Relaxed structures from a DFT study of P on N's site at the threading screw (c-type) dislocation in GaN (P63mc)

They can include metastable forms and reference structures, such as a clean host or a free molecule. Learned potentials proposed many of the starting structures, and made any amorphous part.

The defect in the dipole's cell (Ga336N335P), relaxed in r2SCAN:
672
Lattice="17.5781 -19.2567 2.5678 20.6375 19.2567 -2.5087 0 0 10.3674" pbc="T T T"
N 15.384 13.298 -1.403
N 16.968 10.533 -1.344
N 23.316 10.561 -1.301
N 24.899 13.329 -1.289
N 20.143 10.549 -1.244
N 18.553 13.308 -1.192
N 21.727 13.321 -1.16
N 23.298 16.092 -0.988
Ga 13.749 8.697 -0.923
Ga 26.521 8.731 -0.882
N 20.125 16.08 -0.946
Ga 15.347 11.451 -0.809
Ga 15.342 5.949 -0.661
Ga 24.922 5.985 -0.671
Ga 16.941 8.701 -0.687
Ga 23.33 8.726 -0.664
Ga 24.926 11.477 -0.729
Ga 20.136 8.715 -0.598
Ga 18.538 11.455 -0.621
Ga 21.733 11.468 -0.596
Ga 16.939 14.2 -0.578
Ga 18.539 5.964 -0.509
Ga 21.73 5.979 -0.51
Ga 20.132 14.209 -0.46
Ga 23.325 14.221 -0.507
Ga 16.949 3.214 -0.327
Ga 20.137 3.227 -0.276
Ga 23.318 3.247 -0.341
N 4.25 3.242 -0.249
Ga 18.526 16.954 -0.24
Ga 21.711 16.963 -0.221
Ga 12.196 0.463 0.02
Ga 15.38 0.468 -0.008
Ga 18.558 0.472 0.006
Ga 21.716 0.484 0.016
Ga 24.83 0.523 0.003
N 32.823 3.275 0.031
N 7.495 3.231 0.059
N 9.264 0.39 0.235
Ga 2.635 2.289 0.235
Ga 23.375 -2.265 0.379
Ga 5.829 2.287 0.354
Ga 34.453 2.269 0.402
Ga 13.824 -2.281 0.483
N 9.052 5.949 0.5
N 31.228 5.991 0.492
Ga 26.552 -2.244 0.6
N 29.522 3.314 0.69
N 10.619 8.701 0.689
N 29.653 8.744 0.745
Ga 24.974 -5.022 0.776
N 8.948 -3.144 0.778
Ga 31.237 2.496 0.811
N 10.738 3.214 0.806
N 7.432 -5.923 0.923
Ga 12.243 -5.02 0.911
Ga 10.634 -2.241 0.939
Ga 9.05 2.386 0.872
Ga 7.394 5.032 0.872
Ga 32.89 5.072 0.868
N 28.035 6.006 0.939
N 12.22 5.943 0.968
N 13.792 8.694 1.033
Ga 10.651 -7.767 1.146
Ga 26.566 -7.787 1.072
N 31.381 -3.163 1.126
Ga 8.985 7.778 1.146
N 26.475 8.748 1.073
N 15.393 11.436 1.145
Ga 28.152 -5.001 1.169
N 24.896 11.503 1.226
N 5.816 -3.163 1.318
N 26.479 3.183 1.343
Ga 29.681 5.103 1.345
N 15.37 5.919 1.296
N 24.895 5.961 1.284
N 16.964 8.685 1.267
N 23.311 8.723 1.29
N 18.556 11.459 1.331
Ga 29.739 -7.792 1.434
Ga 9.064 -4.982 1.366
N 13.798 3.137 1.437
Ga 10.582 5.024 1.388
N 18.549 5.933 1.445
N 21.725 5.949 1.445
N 20.137 8.705 1.355
N 21.726 11.48 1.357
N 16.983 14.216 1.374
N 23.31 14.254 1.447
Ga 7.478 -7.768 1.503
N 34.531 -3.178 1.511
Ga 29.752 -2.181 1.52
Ga 12.162 7.785 1.531
N 20.142 14.234 1.493
N 16.968 3.166 1.63
N 23.323 3.188 1.617
Ga 28.102 7.832 1.557
Ga 13.756 10.533 1.637
Ga 31.328 -5.035 1.66
N 7.165 -0.37 1.664
N 28.245 0.372 1.682
N 20.147 3.181 1.68
Ga 26.519 10.577 1.722
N 18.556 16.992 1.714
N 21.718 17.002 1.733
Ga 5.878 -5.029 1.787
N 4.17 -0.39 1.808
Ga 28.114 2.313 1.841
Ga 26.52 5.065 1.824
Ga 15.346 7.781 1.835
Ga 15.372 13.25 1.829
Ga 7.399 -2.251 1.891
N 1.036 -0.411 1.858
N 32.95 -0.385 1.921
N 36.094 -0.412 1.928
N 15.41 0.396 1.948
Ga 13.749 5.027 1.865
Ga 24.927 7.816 1.853
Ga 16.952 10.523 1.887
Ga 23.334 10.561 1.929
Ga 24.929 13.322 1.939
N 12.249 0.291 1.976
N 18.581 0.42 1.961
N 21.761 0.428 1.973
N 24.947 0.426 1.962
Ga 18.543 7.789 1.995
Ga 21.736 7.805 2.002
Ga 20.142 10.544 1.986
Ga 18.548 13.28 2.036
N 29.5 -0.291 2.095
Ga 12.228 2.22 2.053
Ga 16.947 5.042 2.096
Ga 23.331 5.063 2.087
Ga 21.737 13.301 2.069
Ga 4.253 -2.279 2.19
Ga 32.916 -2.304 2.156
N 2.622 2.352 2.191
Ga 20.141 5.052 2.163
Ga 23.326 16.058 2.239
N 15.397 -16.027 2.32
N 18.613 -16.02 2.256
N 17.014 -2.335 2.278
N 20.204 -2.325 2.261
N 23.407 -2.321 2.338
Ga 8.806 0.345 2.309
Ga 15.378 2.289 2.317
Ga 24.929 2.323 2.29
N 5.806 2.381 2.304
Ga 20.134 16.039 2.282
N 13.836 -2.359 2.434
Ga 18.559 2.301 2.397
Ga 21.744 2.311 2.398
N 34.446 2.348 2.361
N 17.004 -13.287 2.509
N 20.213 -13.284 2.513
N 18.613 -5.069 2.484
N 21.81 -5.064 2.53
N 18.609 -10.547 2.608
N 17.013 -7.809 2.632
N 20.212 -7.807 2.616
N 15.419 -5.077 2.585
N 26.642 -2.345 2.576
Ga 2.609 0.462 2.593
Ga 5.721 0.475 2.586
N 13.806 -13.266 2.663
N 23.425 -13.29 2.691
N 15.409 -10.542 2.689
N 21.815 -10.546 2.683
N 25.007 -5.053 2.731
Ga 17 -0.452 2.7
Ga 20.173 -0.444 2.703
Ga 23.354 -0.431 2.734
Ga 26.549 -0.431 2.726
Ga 34.521 0.445 2.717
Ga 37.673 0.453 2.676
Ga 31.384 0.552 2.667
N 31.227 2.459 2.733
Ga 17.019 -16.972 2.81
N 13.814 -7.81 2.799
N 23.412 -7.803 2.751
Ga 13.843 -0.458 2.753
N 8.965 2.271 2.828
N 7.422 5.06 2.825
N 32.853 5.097 2.823
N 25.015 -10.553 2.912
N 12.203 -10.526 2.918
N 12.232 -5.087 2.863
N 10.679 -2.419 2.899
N 26.601 -7.804 3.027
Ga 18.613 -3.2 2.977
Ga 21.799 -3.191 3.011
Ga 4.204 3.213 2.978
Ga 15.421 -14.223 3.135
Ga 18.609 -14.22 3.064
Ga 21.794 -14.22 3.148
N 10.61 -7.765 3.104
N 28.202 -5.069 3.126
Ga 15.442 -3.208 3.067
Ga 10.717 -0.533 3.107
N 9.031 7.765 3.104
Ga 17.018 -11.468 3.242
Ga 20.202 -11.465 3.241
Ga 17.028 -5.958 3.205
Ga 20.207 -5.951 3.18
Ga 24.997 -3.169 3.179
Ga 15.433 -8.712 3.346
Ga 18.614 -8.711 3.257
Ga 21.796 -8.708 3.321
Ga 23.388 -5.944 3.305
N 9.011 -4.987 3.327
Ga 7.378 3.18 3.271
Ga 32.9 3.223 3.265
N 29.627 5.065 3.299
Ga 13.836 -11.451 3.397
Ga 23.384 -11.469 3.401
N 29.785 -7.804 3.391
Ga 13.854 -5.969 3.386
Ga 12.302 -3.237 3.366
N 10.627 4.97 3.35
Ga 24.973 -8.714 3.532
N 7.432 -7.748 3.46
N 29.939 -2.481 3.474
N 12.204 7.75 3.489
N 28.065 7.811 3.514
Ga 12.241 -8.695 3.576
Ga 26.556 -5.955 3.591
N 31.42 -5.098 3.61
N 13.792 10.524 3.593
Ga 10.652 -11.445 3.693
Ga 10.656 -5.928 3.73
N 5.845 -4.977 3.746
Ga 28.193 -3.236 3.675
Ga 8.979 5.924 3.724
Ga 31.292 5.96 3.721
N 26.487 10.572 3.677
N 7.43 -2.169 3.85
N 27.954 2.268 3.789
N 13.796 4.985 3.823
N 26.462 5.05 3.78
N 15.378 7.761 3.79
N 24.896 7.806 3.808
N 16.969 10.53 3.84
N 15.384 13.291 3.782
Ga 9.063 -8.684 3.908
Ga 28.15 -8.716 3.86
Ga 29.621 3.235 3.894
N 18.554 7.778 3.948
Ga 10.572 8.696 3.917
N 20.143 10.549 3.939
N 23.315 10.563 3.883
N 24.898 13.331 3.895
Ga 29.751 -5.972 4.015
Ga 9.081 -3.162 3.983
N 12.241 2.177 3.998
Ga 10.564 3.138 3.999
N 23.304 5.042 4.041
N 21.726 7.795 3.955
Ga 29.702 8.729 3.973
N 18.554 13.305 3.99
N 21.726 13.322 4.024
N 33.002 -2.286 4.097
N 4.257 -2.231 4.146
Ga 29.722 -0.693 4.121
N 16.966 5.012 4.05
N 20.139 5.028 4.116
Ga 7.479 -5.925 4.15
N 24.871 2.289 4.241
Ga 12.153 5.93 4.196
Ga 28.101 5.989 4.176
N 20.123 16.08 4.238
N 23.296 16.093 4.196
N 15.381 2.247 4.27
Ga 13.75 8.695 4.261
Ga 26.518 8.737 4.304
Ga 31.404 -3.319 4.371
N 18.556 2.266 4.351
N 21.724 2.277 4.351
Ga 15.348 11.446 4.376
Ga 5.898 -3.173 4.543
N 2.649 0.502 4.546
N 5.851 0.537 4.519
Ga 15.343 5.948 4.523
Ga 24.919 5.99 4.513
Ga 16.941 8.699 4.497
Ga 23.328 8.728 4.52
Ga 24.925 11.48 4.456
N 31.319 0.404 4.627
N 37.681 0.492 4.629
Ga 26.502 3.26 4.575
Ga 20.136 8.715 4.586
Ga 18.539 11.453 4.562
Ga 21.733 11.468 4.587
Ga 16.941 14.195 4.602
Ga 34.537 -3.242 4.74
N 13.774 -0.507 4.709
N 16.973 -0.49 4.654
N 20.151 -0.482 4.657
N 23.302 -0.479 4.685
N 26.378 -0.486 4.682
N 34.512 0.486 4.663
Ga 13.741 3.2 4.659
Ga 18.539 5.963 4.675
Ga 21.73 5.979 4.674
Ga 20.131 14.208 4.723
Ga 23.324 14.222 4.677
N 17.01 -16.916 4.767
Ga 23.319 3.246 4.845
N 18.597 -3.226 4.932
Ga 7.507 -0.402 4.904
Ga 27.983 0.518 4.875
N 4.25 3.24 4.935
Ga 16.95 3.213 4.857
Ga 20.139 3.226 4.908
Ga 18.524 16.95 4.946
N 18.605 -14.173 5.019
N 15.391 -3.23 5.024
N 21.799 -3.224 4.968
Ga 4.261 -0.449 5.042
Ga 21.709 16.963 4.962
N 15.406 -14.176 5.091
N 21.801 -14.167 5.102
N 20.21 -5.964 5.135
N 25.007 -3.221 5.139
Ga 1.063 -0.462 5.087
Ga 32.904 -0.515 5.056
N 10.464 -0.404 5.088
N 17.007 -11.44 5.195
N 20.208 -11.438 5.194
N 18.609 -8.702 5.211
N 17.005 -5.965 5.159
Ga 36.098 -0.48 5.158
Ga 12.196 0.463 5.204
Ga 15.381 0.468 5.176
Ga 18.562 0.472 5.189
Ga 21.728 0.485 5.2
Ga 24.87 0.514 5.174
N 7.495 3.23 5.242
N 32.833 3.223 5.21
N 15.406 -8.7 5.3
N 21.813 -8.706 5.275
N 13.796 -5.959 5.343
N 23.415 -5.966 5.262
N 12.166 -3.203 5.329
N 23.409 -11.451 5.354
N 13.807 -11.433 5.351
N 9.263 0.39 5.419
Ga 2.635 2.288 5.419
Ga 15.423 -16.055 5.542
Ga 18.606 -16.048 5.484
N 12.2 -8.695 5.533
N 25.011 -8.724 5.488
N 26.609 -5.972 5.549
Ga 17.005 -2.282 5.507
Ga 20.191 -2.278 5.488
Ga 5.829 2.287 5.538
N 10.608 -11.45 5.65
N 28.22 -3.205 5.632
Ga 23.375 -2.265 5.563
Ga 34.471 2.259 5.589
Ga 17.015 -13.299 5.738
Ga 20.195 -13.295 5.742
N 10.591 -5.93 5.689
Ga 18.61 -5.033 5.714
Ga 13.824 -2.281 5.666
N 9.051 5.947 5.683
N 31.235 5.967 5.677
Ga 18.608 -10.543 5.839
N 28.197 -8.732 5.818
Ga 20.204 -7.787 5.846
Ga 15.426 -5.035 5.816
Ga 21.795 -5.03 5.759
Ga 26.551 -2.24 5.781
Ga 31.269 2.252 5.821
N 29.584 3.211 5.836
Ga 13.84 -13.288 5.896
Ga 23.377 -13.303 5.917
Ga 15.428 -10.54 5.921
Ga 21.793 -10.543 5.912
N 9.02 -8.691 5.864
Ga 17.02 -7.788 5.863
N 10.619 8.698 5.873
N 29.658 8.733 5.929
Ga 13.834 -7.786 6.03
Ga 23.388 -7.789 5.979
N 29.793 -5.961 5.974
Ga 24.975 -5.023 5.957
N 8.948 -3.143 5.962
N 10.738 3.213 5.99
Ga 24.977 -10.558 6.14
Ga 12.241 -10.536 6.147
N 7.431 -5.921 6.107
Ga 12.244 -5.019 6.095
Ga 10.634 -2.241 6.123
Ga 9.05 2.385 6.056
Ga 7.393 5.031 6.055
Ga 32.878 5.023 6.055
N 28.068 5.966 6.13
N 12.221 5.942 6.152
N 13.793 8.692 6.217
Ga 10.651 -7.764 6.331
Ga 26.562 -7.795 6.254
Ga 28.138 -5.03 6.349
N 31.395 -3.188 6.298
Ga 8.984 7.776 6.329
N 26.486 8.733 6.259
N 15.392 11.435 6.329
N 24.901 11.497 6.41
Ga 9.064 -4.98 6.55
N 5.816 -3.162 6.502
N 26.502 3.17 6.534
Ga 29.716 5.018 6.512
N 15.371 5.918 6.48
N 24.905 5.954 6.468
N 16.965 8.684 6.451
N 20.14 8.702 6.539
N 23.316 8.719 6.474
N 18.559 11.454 6.515
N 21.729 11.477 6.541
Ga 29.74 -7.796 6.618
Ga 29.709 -2.282 6.618
N 13.798 3.136 6.62
Ga 10.582 5.023 6.572
N 18.551 5.932 6.629
N 21.73 5.946 6.629
N 16.99 14.2 6.555
N 23.313 14.252 6.631
Ga 7.478 -7.765 6.687
N 34.535 -3.186 6.695
Ga 12.163 7.784 6.715
Ga 28.116 7.806 6.738
N 20.145 14.231 6.676
N 7.163 -0.37 6.848
N 28.211 0.359 6.833
N 16.969 3.165 6.814
N 23.33 3.183 6.801
Ga 13.757 10.531 6.822
Ga 31.33 -5.046 6.855
N 20.15 3.179 6.864
Ga 26.524 10.568 6.904
N 18.561 16.986 6.9
N 21.722 17.001 6.916
Ga 5.878 -5.028 6.971
N 1.028 -0.41 7.042
N 4.167 -0.39 6.992
N 32.882 -0.4 7.026
Ga 28.139 2.287 7.025
Ga 13.75 5.026 7.049
Ga 26.531 5.053 7.007
Ga 15.346 7.78 7.019
Ga 24.932 7.809 7.037
Ga 15.37 13.251 7.013
Ga 7.399 -2.251 7.075
N 36.072 -0.417 7.115
N 29.492 -0.328 7.108
N 15.41 0.395 7.132
N 18.583 0.419 7.145
N 24.969 0.408 7.139
Ga 16.952 10.523 7.071
Ga 23.337 10.558 7.113
Ga 24.932 13.318 7.123
N 12.249 0.29 7.159
N 21.765 0.427 7.156
Ga 12.228 2.22 7.237
Ga 18.544 7.789 7.179
Ga 21.739 7.803 7.186
Ga 20.144 10.541 7.17
Ga 18.554 13.272 7.221
Ga 32.915 -2.313 7.31
Ga 16.948 5.041 7.28
Ga 20.144 5.051 7.347
Ga 23.337 5.059 7.271
Ga 21.74 13.298 7.253
N 18.613 -16.022 7.44
Ga 4.252 -2.279 7.374
N 20.204 -2.326 7.444
N 2.62 2.352 7.375
Ga 23.329 16.056 7.423
N 15.403 -16.027 7.5
N 17.014 -2.336 7.462
N 23.404 -2.325 7.522
Ga 8.806 0.345 7.493
Ga 15.378 2.288 7.5
Ga 24.937 2.309 7.467
N 34.444 2.337 7.549
N 5.805 2.381 7.487
Ga 20.14 16.034 7.466
N 13.835 -2.36 7.618
Ga 18.56 2.3 7.581
Ga 21.747 2.309 7.582
N 17.003 -13.288 7.693
N 20.212 -13.285 7.696
N 18.611 -5.07 7.668
N 21.807 -5.065 7.714
N 18.608 -10.548 7.792
N 17.01 -7.811 7.816
N 20.211 -7.808 7.799
N 15.418 -5.079 7.769
N 26.632 -2.354 7.763
Ga 2.605 0.462 7.776
Ga 5.719 0.475 7.77
Ga 31.311 0.467 7.782
N 31.243 2.38 7.802
N 13.795 -13.286 7.852
N 23.424 -13.292 7.874
N 15.405 -10.549 7.874
N 21.814 -10.548 7.867
N 23.41 -7.806 7.934
N 25.002 -5.06 7.913
Ga 13.843 -0.458 7.937
Ga 17.001 -0.452 7.883
Ga 20.175 -0.445 7.886
Ga 23.36 -0.434 7.913
Ga 26.561 -0.443 7.949
Ga 34.476 0.433 7.87
Ga 37.661 0.452 7.855
Ga 17.02 -16.974 7.993
N 13.813 -7.813 7.983
N 12.232 -5.089 8.047
N 8.964 2.271 8.012
N 7.422 5.06 8.009
N 32.847 5.07 8.008
N 25.013 -10.559 8.096
N 12.201 -10.535 8.103
N 10.679 -2.42 8.083
Ga 18.608 -14.221 8.248
N 26.594 -7.818 8.21
Ga 18.612 -3.201 8.161
Ga 21.796 -3.192 8.196
Ga 4.203 3.213 8.162
Ga 15.421 -14.227 8.32
Ga 21.793 -14.221 8.332
N 10.61 -7.768 8.288
N 28.181 -5.113 8.306
Ga 15.442 -3.209 8.251
Ga 10.717 -0.534 8.291
N 9.031 7.766 8.287
Ga 17.017 -11.47 8.426
Ga 20.201 -11.466 8.425
Ga 18.613 -8.712 8.441
Ga 17.026 -5.96 8.389
Ga 20.205 -5.953 8.364
Ga 24.986 -3.176 8.363
Ga 32.859 3.181 8.423
Ga 15.431 -8.717 8.53
Ga 21.794 -8.709 8.505
Ga 23.384 -5.948 8.489
N 9.011 -4.989 8.51
Ga 12.302 -3.238 8.55
Ga 7.377 3.18 8.455
N 10.627 4.971 8.534
N 29.637 5.02 8.475
Ga 13.83 -11.466 8.58
Ga 23.382 -11.472 8.585
N 7.435 -7.753 8.644
N 29.787 -7.809 8.575
Ga 13.853 -5.972 8.57
N 29.886 -2.596 8.552
Ga 24.968 -8.722 8.717
N 12.204 7.751 8.673
N 28.07 7.797 8.694
Ga 12.24 -8.701 8.76
Ga 26.539 -5.977 8.781
N 31.419 -5.09 8.806
N 13.792 10.526 8.778
Ga 10.652 -11.464 8.877
Ga 10.656 -5.931 8.914
N 5.847 -4.979 8.929
Ga 28.148 -3.297 8.864
Ga 8.979 5.925 8.908
Ga 31.289 5.946 8.899
N 26.49 10.566 8.859
Ga 28.149 -8.72 9.044
N 7.431 -2.17 9.033
Ga 29.44 -0.848 9.04
N 27.969 2.233 8.996
N 13.795 4.986 9.007
N 26.465 5.036 8.962
N 15.377 7.763 8.974
N 24.898 7.801 8.991
Ga 9.065 -8.692 9.092
Ga 29.633 3.197 9.1
N 18.554 7.779 9.132
N 21.727 7.795 9.139
Ga 10.572 8.698 9.101
Ga 29.751 -5.978 9.2
Ga 9.081 -3.163 9.166
N 12.241 2.177 9.181
Ga 10.564 3.138 9.182
N 16.965 5.012 9.234
N 23.304 5.042 9.224
Ga 29.702 8.723 9.156
Ga 7.48 -5.928 9.334
N 33.021 -2.312 9.261
N 4.259 -2.232 9.329
N 20.138 5.028 9.3
N 24.865 2.284 9.418
Ga 12.153 5.931 9.379
Ga 28.105 5.973 9.352
N 15.38 2.247 9.454
N 18.554 2.266 9.535
N 21.721 2.277 9.535
Ga 31.379 -3.29 9.554
Ga 5.9 -3.175 9.726
N 2.656 0.504 9.728
N 5.853 0.537 9.701
N 16.97 -0.49 9.838
N 20.143 -0.484 9.839
N 34.557 0.487 9.827
N 37.701 0.496 9.808
Ga 13.741 3.2 9.843
Ga 26.502 3.247 9.755
Ga 34.549 -3.268 9.92
N 13.774 -0.508 9.892
N 23.282 -0.482 9.863
N 26.324 -0.489 9.915
N 17.006 -16.917 9.95
N 18.596 -3.227 10.116
Ga 7.509 -0.402 10.087
P 31.097 0.36 10.076
Ga 27.955 0.483 10.086
N 18.604 -14.175 10.202
N 15.391 -3.231 10.207
N 21.798 -3.225 10.152
Ga 4.266 -0.449 10.226
N 15.404 -14.183 10.275
N 21.801 -14.166 10.285
N 17.004 -5.966 10.342
N 20.209 -5.965 10.319
N 25.006 -3.227 10.323
Ga 33.057 -0.593 10.29
Ga 1.075 -0.463 10.271
Ga 36.133 -0.479 10.338
N 10.464 -0.404 10.271
N 17.005 -11.443 10.379
N 20.207 -11.439 10.378
N 18.608 -8.704 10.394
N 23.415 -5.968 10.445
N 23.409 -11.45 10.539
N 13.804 -11.442 10.534
N 15.404 -8.703 10.483
N 21.813 -8.706 10.459
N 13.796 -5.961 10.526
N 12.166 -3.204 10.513
Ga 15.416 -16.063 10.729
Ga 18.602 -16.05 10.668
N 12.199 -8.699 10.716
N 25.014 -8.72 10.673
N 26.616 -5.961 10.74
Ga 17.004 -2.283 10.691
Ga 20.189 -2.279 10.672
N 10.608 -11.462 10.833
N 28.25 -3.167 10.826
Ga 17.012 -13.303 10.922
Ga 20.194 -13.296 10.925
N 10.591 -5.932 10.873
Ga 18.609 -5.034 10.898
Ga 21.795 -5.031 10.943
Ga 18.607 -10.544 11.022
N 9.021 -8.696 11.048
N 28.198 -8.73 11.001
Ga 17.018 -7.79 11.046
Ga 20.203 -7.788 11.029
Ga 15.425 -5.036 11
Ga 13.832 -13.302 11.073
Ga 23.377 -13.302 11.101
Ga 15.424 -10.545 11.103
Ga 21.792 -10.544 11.096
Ga 13.833 -7.788 11.213
Ga 23.388 -7.789 11.164
N 29.793 -5.957 11.157
Ga 24.978 -10.556 11.324
Ga 12.239 -10.542 11.329
